Relaxed structures: F-43m BAs(110) on Pnma GeS(100)

4 cells of BAs(110) on 4 of GeS(100), with [1-1-2] along [011]; the film is strained by +1.7% and −3.4% in the plane and +0.9% along its normal. The learned potential PET-MAD placed the film on the substrate, for up to three pairs of terminations. DFT then relaxed up to 6 Å on each side of the interface, with the rest of the substrate held and the rest of the film rigid, and the same atoms of each slab alone.

The interface (56 As, 56 B, 40 Ge and 40 S atoms), relaxed in r2SCAN+rVV10:
192
Lattice="3.6021 4.4093 0 -7.2042 8.8186 0 0 0 64" pbc="T T F"
Ge -0.901 2.646 7.459
Ge -4.503 7.055 7.459
Ge -0.901 7.055 7.459
Ge -4.503 11.464 7.459
S -2.699 4.247 7.77
S 0.903 4.247 7.77
S -6.301 8.656 7.77
S -2.699 8.656 7.77
S -0.897 2.056 9.801
S -4.499 6.465 9.801
S -0.897 6.465 9.801
S -4.499 10.875 9.801
Ge -2.698 4.867 10.102
Ge 0.904 4.867 10.102
Ge -6.3 9.276 10.102
Ge -2.698 9.276 10.102
Ge -0.9 3.83 12.824
Ge 2.702 3.83 12.824
Ge -4.503 8.239 12.824
Ge -0.9 8.239 12.824
S 0.9 2.235 13.119
S -2.702 6.644 13.119
S 0.901 6.644 13.119
S -2.702 11.054 13.119
S -0.901 4.44 15.189
S 2.702 4.44 15.189
S -4.503 8.849 15.189
S -0.9 8.849 15.189
Ge 0.9 1.626 15.484
Ge -2.702 6.035 15.484
Ge 0.9 6.035 15.484
Ge -2.702 10.444 15.484
Ge -0.9 2.784 18.083
Ge -4.503 7.193 18.083
Ge -0.9 7.193 18.083
Ge -4.503 11.602 18.083
S -2.702 4.379 18.378
S 0.9 4.379 18.378
S -6.304 8.788 18.378
S -2.702 8.788 18.378
S -0.9 2.174 20.448
S -4.503 6.584 20.448
S -0.9 6.584 20.448
S -4.503 10.993 20.448
Ge -2.702 4.988 20.744
Ge 0.9 4.988 20.744
Ge -6.304 9.398 20.744
Ge -2.702 9.398 20.744
Ge -0.9 3.83 23.343
Ge 2.702 3.83 23.343
Ge -4.503 8.239 23.343
Ge -0.9 8.239 23.343
S 0.9 2.235 23.638
S -2.702 6.644 23.638
S 0.901 6.644 23.638
S -2.702 11.054 23.638
S -0.901 4.44 25.708
S 2.702 4.44 25.708
S -4.503 8.849 25.708
S -0.9 8.849 25.708
Ge 0.9 1.626 26.003
Ge -2.702 6.035 26.003
Ge 0.9 6.035 26.003
Ge -2.702 10.444 26.003
Ge -0.779 7.649 28.168
Ge -0.932 3.035 28.429
Ge -4.365 7.424 28.73
Ge -4.62 11.7 28.679
S -6.316 8.908 28.808
S -2.579 9.067 28.844
S 0.828 4.41 28.915
S -2.669 4.567 28.935
S -1.062 1.936 30.851
S -4.453 11.11 31.139
S -4.383 7.134 31.206
Ge -6.308 9.368 31.16
Ge -2.547 9.708 31.356
Ge -2.098 6.469 31.598
S -3.111 4.447 32.492
Ge -1.79 2.539 32.82
As -6.524 9.257 34.088
As -1.998 10.36 34.102
As -0.048 3.766 34.156
B 0.534 5.849 34.181
As -1.185 7.057 34.168
B -0.398 8.977 34.197
B 1.29 2.301 34.55
B -5.112 7.848 34.55
B -1.221 3.535 35.929
B 3.23 4.639 35.948
As -2.841 4.858 35.896
As 1.655 6.002 35.929
B -2.181 6.792 35.936
As -3.713 8.19 35.938
B -3.023 10.124 35.925
As -4.574 11.495 35.959
As -0.113 3.788 37.636
B 0.545 5.731 37.642
As -1.034 7.082 37.629
B -0.342 9.01 37.625
As -6.429 9.303 37.635
As -1.908 10.389 37.631
B 1.45 2.417 37.657
B -4.863 7.927 37.65
B -1.247 3.518 39.337
B 3.256 4.62 39.337
As -2.819 4.886 39.337
As 1.684 5.988 39.337
B -2.147 6.825 39.337
As -3.719 8.193 39.337
B -3.047 10.132 39.337
As -4.62 11.5 39.337
B 1.455 2.416 41.042
As -0.117 3.784 41.041
B 0.554 5.723 41.042
As -1.018 7.09 41.041
B -4.849 7.927 41.042
B -0.346 9.03 41.042
As -6.421 9.295 41.041
As -1.918 10.398 41.041
B -1.247 3.518 42.746
B 3.256 4.62 42.746
As -2.819 4.886 42.746
As 1.684 5.988 42.746
B -2.147 6.825 42.746
As -3.719 8.193 42.746
B -3.047 10.132 42.746
As -4.62 11.5 42.746
B 1.455 2.416 44.451
As -0.117 3.784 44.45
B 0.554 5.723 44.451
As -1.018 7.09 44.45
B -4.849 7.927 44.451
B -0.346 9.03 44.451
As -6.421 9.295 44.45
As -1.918 10.398 44.45
B -1.247 3.518 46.156
B 3.256 4.62 46.156
As -2.819 4.886 46.155
As 1.684 5.988 46.155
B -2.147 6.825 46.156
As -3.719 8.193 46.155
B -3.047 10.132 46.156
As -4.62 11.5 46.155
B 1.455 2.416 47.86
As -0.117 3.784 47.859
B 0.554 5.723 47.86
As -1.018 7.09 47.859
B -4.849 7.927 47.86
B -0.346 9.03 47.86
As -6.421 9.295 47.859
As -1.918 10.398 47.859
B -1.247 3.518 49.565
B 3.256 4.62 49.565
As -2.819 4.886 49.564
As 1.684 5.988 49.564
B -2.147 6.825 49.565
As -3.719 8.193 49.564
B -3.047 10.132 49.565
As -4.62 11.5 49.564
B 1.455 2.416 51.269
As -0.117 3.784 51.268
B 0.554 5.723 51.269
As -1.018 7.09 51.268
B -4.849 7.927 51.269
B -0.346 9.03 51.269
As -6.421 9.295 51.268
As -1.918 10.398 51.268
B -1.253 3.518 52.952
B 3.25 4.62 52.952
As -2.822 4.887 52.973
As 1.68 5.989 52.973
B -2.153 6.825 52.952
As -3.723 8.194 52.973
B -3.054 10.132 52.952
As -4.623 11.501 52.973
B 1.453 2.416 54.694
As -0.105 3.783 54.668
B 0.552 5.723 54.694
As -1.006 7.09 54.668
B -4.851 7.927 54.694
B -0.349 9.03 54.694
As -6.409 9.294 54.668
As -1.906 10.397 54.668
B -1.514 3.429 56.027
B 2.989 4.531 56.027
B -2.414 6.736 56.027
B -3.315 10.043 56.027
As -2.909 4.836 56.556
As 1.594 5.938 56.556
As -3.809 8.143 56.556
As -4.71 11.45 56.556

The strained slab of F-43m BAs(110) alone (56 As and 56 B atoms), relaxed in r2SCAN+rVV10:
112
Lattice="3.6021 4.4093 0 -7.2042 8.8186 0 0 0 35.84" pbc="T T F"
As -0.223 3.728 6.647
As -1.123 7.035 6.647
As -6.527 9.24 6.647
As -2.024 10.342 6.647
B 1.179 2.32 7.194
B 0.279 5.627 7.194
B -5.125 7.832 7.195
B -0.622 8.934 7.194
B -1.245 3.522 8.532
B 3.258 4.625 8.532
B -2.146 6.829 8.533
B -3.046 10.136 8.532
As -2.806 4.886 8.553
As 1.697 5.989 8.553
As -3.707 8.193 8.553
As -4.607 11.501 8.553
As -0.117 3.786 10.242
As -1.018 7.093 10.242
As -6.421 9.298 10.242
As -1.919 10.4 10.241
B 1.452 2.418 10.269
B 0.551 5.725 10.269
B -4.852 7.929 10.269
B -0.349 9.032 10.269
B -1.241 3.523 11.954
B 3.261 4.625 11.954
As -2.813 4.89 11.954
As 1.689 5.993 11.954
B -2.142 6.83 11.954
As -3.714 8.197 11.954
B -3.042 10.137 11.954
As -4.614 11.504 11.954
B 1.46 2.42 13.659
As -0.112 3.788 13.658
B 0.56 5.727 13.659
As -1.012 7.095 13.658
B -4.843 7.932 13.659
B -0.341 9.034 13.659
As -6.415 9.3 13.658
As -1.913 10.402 13.658
B -1.241 3.523 15.364
B 3.261 4.625 15.364
As -2.813 4.89 15.363
As 1.689 5.993 15.363
B -2.142 6.83 15.364
As -3.714 8.197 15.363
B -3.042 10.137 15.364
As -4.614 11.504 15.363
B 1.46 2.42 17.068
As -0.112 3.788 17.067
B 0.56 5.727 17.068
As -1.012 7.095 17.067
B -4.843 7.932 17.068
B -0.341 9.034 17.068
As -6.415 9.3 17.067
As -1.913 10.402 17.067
B -1.241 3.523 18.773
B 3.261 4.625 18.773
As -2.813 4.89 18.772
As 1.689 5.993 18.772
B -2.142 6.83 18.773
As -3.714 8.197 18.772
B -3.042 10.137 18.773
As -4.614 11.504 18.772
B 1.46 2.42 20.477
As -0.112 3.788 20.476
B 0.56 5.727 20.477
As -1.012 7.095 20.476
B -4.843 7.932 20.477
B -0.341 9.034 20.477
As -6.415 9.3 20.476
As -1.913 10.402 20.476
B -1.241 3.523 22.182
B 3.261 4.625 22.182
As -2.813 4.89 22.181
As 1.689 5.993 22.181
B -2.142 6.83 22.182
As -3.714 8.197 22.181
B -3.042 10.137 22.182
As -4.614 11.504 22.181
B 1.46 2.42 23.886
As -0.112 3.788 23.885
B 0.56 5.727 23.886
As -1.012 7.095 23.885
B -4.843 7.932 23.886
B -0.341 9.034 23.886
As -6.415 9.3 23.885
As -1.913 10.402 23.885
B -1.247 3.522 25.569
B 3.255 4.625 25.569
As -2.817 4.891 25.59
As 1.685 5.994 25.59
B -2.148 6.829 25.569
As -3.718 8.198 25.59
B -3.048 10.136 25.569
As -4.618 11.505 25.59
B 1.458 2.42 27.311
As -0.1 3.787 27.285
B 0.557 5.727 27.311
As -1 7.094 27.285
B -4.846 7.932 27.311
B -0.343 9.034 27.311
As -6.403 9.299 27.285
As -1.901 10.401 27.285
B -1.508 3.434 28.644
B 2.994 4.536 28.644
B -2.409 6.741 28.644
B -3.309 10.048 28.644
As -2.903 4.84 29.174
As 1.599 5.943 29.174
As -3.804 8.147 29.174
As -4.704 11.454 29.174
